Relaxed structures: P42/mnm MgF2(100) on Fm-3m KH(100)

6 cells of MgF2(100) on 5 of KH(100), with [010] along [01-3]; the film is strained by −2.1% and −3.1% in the plane and +3.0% along its normal. The learned potential PET-MAD placed the film on the substrate, for up to three pairs of terminations. DFT then relaxed up to 6 Å on each side of the interface, with the rest of the substrate held and the rest of the film rigid, and the same atoms of each slab alone.

The interface (96 F, 35 H, 35 K and 48 Mg atoms), relaxed in r2SCAN+rVV10:
214
Lattice="3.9764 7.9528 0 -7.9528 3.9764 0 0 0 51.2" pbc="T T F"
K 0 0 6.531
K -3.977 3.976 6.531
K 0 3.976 6.531
K -3.977 7.953 6.531
K 0 7.953 6.531
H -1.993 1.987 6.578
H -5.97 5.963 6.578
H -1.993 5.963 6.578
H 1.983 5.963 6.578
H -1.994 9.94 6.578
H -0.002 0.004 9.341
K -1.979 1.996 9.345
H -3.978 3.98 9.341
H -0.002 3.98 9.341
K -5.955 5.973 9.345
K -1.979 5.973 9.345
K 1.997 5.973 9.345
H -3.978 7.957 9.341
H -0.002 7.957 9.341
K -1.979 9.949 9.345
K 0 0 12.152
H -1.988 1.988 12.152
K -3.976 3.976 12.152
K 0 3.976 12.152
H -5.965 5.965 12.152
H -1.988 5.965 12.152
H 1.988 5.965 12.152
K -3.976 7.953 12.152
K 0 7.953 12.152
H -1.988 9.941 12.152
H 0 0 14.964
K -1.988 1.988 14.964
H -3.976 3.976 14.964
H 0 3.976 14.964
K -5.965 5.965 14.964
K -1.988 5.965 14.964
K 1.988 5.965 14.964
H -3.976 7.953 14.964
H 0 7.953 14.964
K -1.988 9.941 14.964
K 0 0 17.775
H -1.988 1.988 17.775
K -3.976 3.976 17.775
K 0 3.976 17.775
H -5.965 5.965 17.775
H -1.988 5.965 17.775
H 1.988 5.965 17.775
K -3.976 7.953 17.775
K 0 7.953 17.775
H -1.988 9.941 17.775
K 1.97 5.916 20.51
K -2 1.949 20.567
H -4.051 3.913 20.55
H 0.037 3.961 20.633
K -6.027 5.902 20.645
K -2.019 5.881 20.574
H -4.053 7.91 20.648
H -0.007 7.852 20.64
H 3.917 7.855 20.631
K -2.041 9.861 20.618
H -2.155 1.859 23.152
H -1.952 5.726 23.198
K -4.102 3.781 23.344
H -6.032 5.934 23.426
H -2.151 9.761 23.362
K -0.139 7.956 23.539
K -3.877 7.613 23.587
K -0.212 3.759 23.689
K 3.938 7.939 23.71
H 2.276 6.327 25.078
F -1.235 1.661 25.895
F -3.986 2.884 25.923
F -2.025 6.943 25.906
F -6.716 4.079 26.038
F -4.759 7.792 26.094
F 0.218 5.018 26.195
Mg 2.125 5.347 26.671
Mg -2.409 2.691 26.994
Mg -5.096 3.992 27.021
Mg -0.533 6.556 27.035
Mg 0.24 1.376 27.053
Mg -3.14 7.991 27.059
F 1.254 6.901 27.749
F -3.299 4.274 27.844
F -3.996 9.589 27.754
F -0.684 2.9 27.939
F -5.931 5.588 27.853
F -1.334 8.221 27.872
F -3.024 1.556 28.446
F -0.376 0.236 28.482
F -5.655 2.881 28.493
F 1.647 4.261 28.46
F -3.633 6.867 28.546
F -1.064 5.566 28.582
Mg 1.841 7.965 29.327
Mg -3.464 10.63 29.342
Mg -0.09 4.055 29.377
Mg -2.796 5.328 29.435
Mg -5.42 6.732 29.357
Mg -0.787 9.32 29.384
F 2.747 6.477 30.232
F 0.112 7.81 30.247
F -2.549 9.134 30.24
F 0.795 2.529 30.26
F -1.863 3.833 30.275
F -4.555 5.173 30.257
F -1.553 1.182 30.842
F -4.194 2.521 30.856
F -6.855 3.83 30.852
F 0.446 5.172 30.879
F -2.218 6.483 30.9
F -4.856 7.826 30.872
Mg 0.2 1.371 31.755
Mg -2.451 2.696 31.755
Mg -5.102 4.022 31.755
Mg 2.188 5.347 31.755
Mg -0.463 6.673 31.755
Mg -3.114 7.998 31.755
F -0.714 2.852 32.656
F -3.365 4.178 32.656
F -6.016 5.503 32.656
F 1.274 6.829 32.656
F -1.377 8.154 32.656
F -4.028 9.48 32.656
F -0.385 0.202 33.214
F -3.036 1.528 33.214
F -5.687 2.853 33.214
F 1.603 4.179 33.214
F -1.048 5.504 33.214
F -3.699 6.83 33.214
Mg -0.133 4.023 34.116
Mg -2.784 5.348 34.116
Mg -5.435 6.674 34.116
Mg 1.855 7.999 34.116
Mg -0.796 9.325 34.116
Mg -3.447 10.65 34.116
F 0.782 2.543 35.02
F -1.869 3.869 35.02
F -4.52 5.194 35.02
F 2.77 6.519 35.02
F 0.119 7.845 35.02
F -2.532 9.17 35.02
F -1.537 1.213 35.577
F -4.188 2.539 35.577
F -6.839 3.864 35.577
F 0.451 5.19 35.577
F -2.2 6.515 35.577
F -4.851 7.84 35.577
Mg 0.2 1.371 36.478
Mg -2.451 2.696 36.478
Mg -5.102 4.022 36.478
Mg 2.188 5.347 36.478
Mg -0.463 6.673 36.478
Mg -3.114 7.998 36.478
F -0.714 2.852 37.379
F -3.365 4.178 37.379
F -6.016 5.503 37.379
F 1.274 6.829 37.379
F -1.377 8.154 37.379
F -4.028 9.48 37.379
F -0.385 0.202 37.937
F -3.036 1.528 37.937
F -5.687 2.853 37.937
F 1.603 4.179 37.937
F -1.048 5.504 37.937
F -3.699 6.83 37.937
Mg -0.133 4.023 38.839
Mg -2.784 5.348 38.839
Mg -5.435 6.674 38.839
Mg 1.855 7.999 38.839
Mg -0.796 9.325 38.839
Mg -3.447 10.65 38.839
F 0.767 2.51 39.718
F -1.884 3.836 39.718
F -4.534 5.161 39.718
F 2.756 6.487 39.718
F 0.105 7.812 39.718
F -2.546 9.138 39.718
F -1.553 1.181 40.347
F -4.204 2.506 40.347
F -6.855 3.832 40.347
F 0.435 5.158 40.347
F -2.216 6.483 40.347
F -4.867 7.808 40.347
Mg 0.201 1.376 41.214
Mg -2.449 2.702 41.214
Mg -5.1 4.027 41.214
Mg 2.19 5.353 41.214
Mg -0.461 6.678 41.214
Mg -3.112 8.004 41.214
F -0.682 2.922 42.062
F -3.333 4.247 42.062
F -5.984 5.573 42.062
F 1.306 6.898 42.062
F -1.345 8.224 42.062
F -3.996 9.549 42.062
F -0.329 0.316 42.788
F -2.98 1.641 42.788
F -5.631 2.967 42.788
F 1.659 4.292 42.788
F -0.992 5.617 42.788
F -3.643 6.943 42.788
Mg -0.153 3.981 43.606
Mg -2.804 5.306 43.606
Mg -5.455 6.632 43.606
Mg 1.835 7.957 43.606
Mg -0.816 9.283 43.606
Mg -3.467 10.608 43.606
F 0.881 2.735 44.582
F -1.77 4.061 44.582
F -4.421 5.386 44.582
F 2.869 6.712 44.582
F 0.218 8.037 44.582
F -2.433 9.363 44.582

The strained slab of P42/mnm MgF2(100) alone (96 F and 48 Mg atoms), relaxed in r2SCAN+rVV10:
144
Lattice="3.9764 7.9528 0 -7.9528 3.9764 0 0 0 32" pbc="T T F"
F -1.474 1.333 6.735
F -4.126 2.657 6.736
F -6.776 3.985 6.735
F 0.514 5.31 6.735
F -2.137 6.636 6.734
F -4.788 7.96 6.735
Mg 0.151 1.27 7.688
Mg -2.5 2.595 7.688
Mg -5.151 3.92 7.689
Mg 2.139 5.246 7.688
Mg -0.512 6.572 7.688
Mg -3.163 7.897 7.688
F -0.687 2.908 8.506
F -3.338 4.233 8.505
F -5.989 5.558 8.506
F 1.301 6.884 8.506
F -1.35 8.209 8.506
F -4 9.535 8.506
F -0.378 0.213 9.233
F -3.029 1.538 9.234
F -5.679 2.864 9.234
F 1.611 4.189 9.233
F -1.04 5.515 9.233
F -3.691 6.84 9.233
Mg -0.156 3.969 10.073
Mg -2.807 5.295 10.073
Mg -5.458 6.62 10.073
Mg 1.832 7.946 10.073
Mg -0.819 9.271 10.073
Mg -3.47 10.597 10.073
F 0.74 2.449 10.948
F -1.911 3.774 10.947
F -4.562 5.099 10.947
F 2.728 6.425 10.947
F 0.077 7.75 10.947
F -2.574 9.076 10.947
F -1.579 1.125 11.579
F -4.23 2.45 11.579
F -6.881 3.776 11.579
F 0.409 5.101 11.579
F -2.242 6.426 11.579
F -4.893 7.752 11.579
Mg 0.171 1.311 12.457
Mg -2.48 2.637 12.457
Mg -5.131 3.962 12.457
Mg 2.159 5.288 12.457
Mg -0.491 6.613 12.457
Mg -3.142 7.939 12.457
F -0.743 2.793 13.359
F -3.394 4.119 13.359
F -6.045 5.444 13.359
F 1.245 6.769 13.359
F -1.406 8.095 13.359
F -4.057 9.42 13.359
F 1.574 4.119 13.917
F -1.077 5.445 13.917
F -3.728 6.77 13.917
F 3.562 8.096 13.917
F 0.911 9.421 13.917
F -1.74 10.747 13.917
Mg -0.162 3.963 14.818
Mg -2.813 5.289 14.818
Mg -5.464 6.614 14.818
Mg 1.826 7.94 14.818
Mg -0.825 9.265 14.818
Mg -3.476 10.591 14.818
F 0.753 2.484 15.723
F -1.898 3.809 15.723
F -4.549 5.135 15.723
F 2.741 6.46 15.723
F 0.09 7.785 15.723
F -2.56 9.111 15.723
F -1.566 1.154 16.279
F -4.217 2.479 16.279
F -6.868 3.805 16.279
F 0.422 5.13 16.279
F -2.229 6.456 16.279
F -4.88 7.781 16.279
Mg 0.171 1.311 17.18
Mg -2.48 2.637 17.18
Mg -5.131 3.962 17.18
Mg 2.159 5.288 17.18
Mg -0.491 6.613 17.18
Mg -3.142 7.939 17.18
F -0.743 2.793 18.082
F -3.394 4.119 18.082
F -6.045 5.444 18.082
F 1.245 6.769 18.082
F -1.406 8.095 18.082
F -4.057 9.42 18.082
F 1.574 4.119 18.64
F -1.077 5.445 18.64
F -3.728 6.77 18.64
F 3.562 8.096 18.64
F 0.911 9.421 18.64
F -1.74 10.747 18.64
Mg -0.162 3.963 19.542
Mg -2.813 5.289 19.542
Mg -5.464 6.614 19.542
Mg 1.826 7.94 19.542
Mg -0.825 9.265 19.542
Mg -3.476 10.591 19.542
F 0.739 2.451 20.42
F -1.912 3.776 20.42
F -4.563 5.102 20.42
F 2.727 6.427 20.42
F 0.076 7.753 20.42
F -2.575 9.078 20.42
F -1.582 1.122 21.05
F -4.233 2.447 21.05
F -6.884 3.773 21.05
F 0.406 5.098 21.05
F -2.245 6.424 21.05
F -4.896 7.749 21.05
Mg 0.173 1.317 21.917
Mg -2.478 2.642 21.917
Mg -5.129 3.968 21.917
Mg 2.161 5.293 21.917
Mg -0.49 6.619 21.917
Mg -3.141 7.944 21.917
F -0.711 2.862 22.765
F -3.362 4.188 22.765
F -6.013 5.513 22.765
F 1.277 6.839 22.765
F -1.374 8.164 22.765
F -4.024 9.49 22.765
F -0.358 0.256 23.491
F -3.009 1.582 23.491
F -5.659 2.907 23.491
F 1.631 4.233 23.491
F -1.02 5.558 23.491
F -3.671 6.884 23.491
Mg -0.182 3.921 24.308
Mg -2.833 5.247 24.308
Mg -5.483 6.572 24.308
Mg 1.807 7.898 24.308
Mg -0.844 9.223 24.308
Mg -3.495 10.549 24.308
F 0.852 2.676 25.285
F -1.799 4.001 25.285
F -4.449 5.327 25.285
F 2.841 6.652 25.285
F 0.19 7.978 25.285
F -2.461 9.303 25.285
